Relaxed structures: Fm-3m CaS(100) on R-3m CdCl2(0001)

5 cells of CaS(100) on 6 of CdCl2(0001), with [011] along [1-210]; the film is strained by −0.7% and −4.5% in the plane and +1.0% along its normal. The learned potential PET-MAD placed the film on the substrate, for up to three pairs of terminations. DFT then relaxed up to 6 Å on each side of the interface, with the rest of the substrate held and the rest of the film rigid, and the same atoms of each slab alone.

The interface (35 Ca, 24 Cd, 48 Cl and 35 S atoms), relaxed in r2SCAN+rVV10:
142
Lattice="3.8401 0 0 0 19.9539 0 0 0 56" pbc="T T F"
Cl 1.917 1.107 7.593
Cl 3.837 4.432 7.593
Cl 1.917 7.758 7.593
Cl 3.837 11.084 7.593
Cl 1.917 14.409 7.593
Cl 3.837 17.735 7.593
Cd 3.838 -0.001 9.037
Cd 1.918 3.325 9.037
Cd 3.838 6.651 9.037
Cd 1.918 9.976 9.037
Cd 3.838 13.302 9.037
Cd 1.918 16.627 9.037
Cl 3.838 2.217 10.472
Cl 1.918 5.542 10.472
Cl 3.838 8.868 10.472
Cl 1.918 12.194 10.472
Cl 3.838 15.519 10.472
Cl 1.918 18.845 10.472
Cl 0 0 13.434
Cl 1.92 3.326 13.434
Cl 0 6.651 13.434
Cl 1.92 9.977 13.434
Cl 0 13.303 13.434
Cl 1.92 16.628 13.434
Cd 0 2.217 14.873
Cd 1.92 5.543 14.873
Cd 0 8.868 14.873
Cd 1.92 12.194 14.873
Cd 0 15.52 14.873
Cd 1.92 18.845 14.873
Cl 1.92 1.109 16.313
Cl 0 4.434 16.313
Cl 1.92 7.76 16.313
Cl 0 11.086 16.313
Cl 1.92 14.411 16.313
Cl 0 17.737 16.313
Cl 0 2.217 19.226
Cl 1.92 5.543 19.226
Cl 0 8.868 19.226
Cl 1.92 12.194 19.226
Cl 0 15.52 19.226
Cl 1.92 18.845 19.226
Cd 1.92 1.109 20.666
Cd 0 4.434 20.666
Cd 1.92 7.76 20.666
Cd 0 11.086 20.666
Cd 1.92 14.411 20.666
Cd 0 17.737 20.666
Cl 0 0 22.105
Cl 1.92 3.326 22.105
Cl 0 6.651 22.105
Cl 1.92 9.977 22.105
Cl 0 13.303 22.105
Cl 1.92 16.628 22.105
Cl 0.015 4.41 24.877
Cl 1.92 7.79 24.899
Cl 1.924 1.046 25.045
Cl 0.027 11.142 25.093
Cl 0.026 17.703 25.242
Cl 1.91 14.418 25.274
Cd 1.916 3.346 26.329
Cd 0.018 6.632 26.284
Cd 1.924 9.928 26.436
Cd 0.032 0.046 26.552
Cd 0.023 13.264 26.676
Cd 1.912 16.645 26.71
Cl 1.961 5.561 27.733
Cl 3.808 2.338 27.836
Cl 3.815 8.766 27.815
Cl 1.986 12.046 28.03
Cl 1.994 18.945 28.045
Cl 3.78 15.488 28.127
S 0.893 1.439 31.186
S 0.876 5.44 31.181
S 0.895 9.442 31.191
S 0.879 13.431 31.193
S 0.884 17.409 31.192
Ca 2.808 3.439 31.261
Ca 2.807 7.441 31.262
Ca 2.801 11.437 31.258
Ca 2.811 15.419 31.268
Ca 2.801 19.4 31.258
Ca 0.884 5.441 34.049
Ca 0.886 1.447 34.051
S 2.805 3.444 34.068
S 2.805 7.437 34.069
Ca 0.886 9.436 34.052
S 2.805 11.43 34.072
Ca 0.884 13.424 34.055
S 2.804 15.419 34.077
Ca 0.885 17.413 34.055
S 2.806 19.407 34.072
S 0.885 1.45 36.923
Ca 2.805 3.446 36.923
S 0.885 5.441 36.923
Ca 2.805 7.437 36.923
S 0.885 9.432 36.923
Ca 2.805 11.427 36.923
S 0.885 13.423 36.923
Ca 2.805 15.418 36.923
S 0.885 17.414 36.923
Ca 2.805 19.409 36.923
Ca 0.885 1.45 39.795
S 2.805 3.446 39.795
Ca 0.885 5.441 39.795
S 2.805 7.437 39.795
Ca 0.885 9.432 39.795
S 2.805 11.427 39.795
Ca 0.885 13.423 39.795
S 2.805 15.418 39.795
Ca 0.885 17.414 39.795
S 2.805 19.409 39.795
S 0.885 1.45 42.666
Ca 2.805 3.446 42.666
S 0.885 5.441 42.666
Ca 2.805 7.437 42.666
S 0.885 9.432 42.666
Ca 2.805 11.427 42.666
S 0.885 13.423 42.666
Ca 2.805 15.418 42.666
S 0.885 17.414 42.666
Ca 2.805 19.409 42.666
Ca 0.89 1.451 45.544
S 2.808 3.447 45.512
Ca 0.89 5.442 45.544
S 2.808 7.437 45.512
Ca 0.89 9.433 45.544
S 2.808 11.428 45.512
Ca 0.89 13.424 45.544
S 2.808 15.419 45.512
Ca 0.89 17.415 45.544
S 2.808 19.41 45.512
Ca 2.809 3.444 48.332
Ca 2.809 7.435 48.332
Ca 2.809 11.426 48.332
Ca 2.809 15.417 48.332
Ca 2.809 19.407 48.332
S 0.889 1.449 48.418
S 0.889 5.44 48.418
S 0.889 9.431 48.418
S 0.889 13.422 48.418
S 0.889 17.413 48.418

The strained slab of Fm-3m CaS(100) alone (35 Ca and 35 S atoms), relaxed in r2SCAN+rVV10:
70
Lattice="3.8401 0 0 0 19.9539 0 0 0 30.72" pbc="T T F"
S 0.886 1.451 6.737
S 0.886 5.442 6.736
S 0.886 9.432 6.736
S 0.886 13.424 6.736
S 0.886 17.414 6.736
Ca 2.806 3.447 6.832
Ca 2.806 7.437 6.832
Ca 2.806 11.428 6.832
Ca 2.806 15.419 6.832
Ca 2.806 19.41 6.832
Ca 0.885 1.452 9.613
S 2.805 3.448 9.636
Ca 0.885 5.443 9.613
S 2.805 7.438 9.636
Ca 0.885 9.434 9.613
S 2.805 11.429 9.636
Ca 0.885 13.424 9.614
S 2.805 15.42 9.636
Ca 0.885 17.415 9.614
S 2.805 19.411 9.636
S 0.884 1.453 12.487
Ca 2.804 3.449 12.487
S 0.884 5.444 12.487
Ca 2.804 7.44 12.487
S 0.884 9.435 12.487
Ca 2.804 11.43 12.487
S 0.884 13.426 12.487
Ca 2.804 15.421 12.487
S 0.884 17.416 12.487
Ca 2.804 19.412 12.487
Ca 0.884 1.453 15.358
S 2.804 3.449 15.358
Ca 0.884 5.444 15.358
S 2.804 7.44 15.358
Ca 0.884 9.435 15.358
S 2.804 11.43 15.358
Ca 0.884 13.426 15.358
S 2.804 15.421 15.358
Ca 0.884 17.416 15.358
S 2.804 19.412 15.358
S 0.884 1.453 18.23
Ca 2.804 3.449 18.23
S 0.884 5.444 18.23
Ca 2.804 7.44 18.23
S 0.884 9.435 18.23
Ca 2.804 11.43 18.23
S 0.884 13.426 18.23
Ca 2.804 15.421 18.23
S 0.884 17.416 18.23
Ca 2.804 19.412 18.23
Ca 0.889 1.454 21.108
S 2.808 3.45 21.076
Ca 0.889 5.445 21.108
S 2.808 7.44 21.076
Ca 0.889 9.436 21.108
S 2.808 11.431 21.076
Ca 0.889 13.427 21.108
S 2.808 15.422 21.076
Ca 0.889 17.417 21.108
S 2.808 19.413 21.076
Ca 2.808 3.447 23.896
Ca 2.808 7.438 23.896
Ca 2.808 11.429 23.896
Ca 2.808 15.42 23.896
Ca 2.808 19.41 23.896
S 0.888 1.452 23.982
S 0.888 5.443 23.982
S 0.888 9.434 23.982
S 0.888 13.425 23.982
S 0.888 17.415 23.982
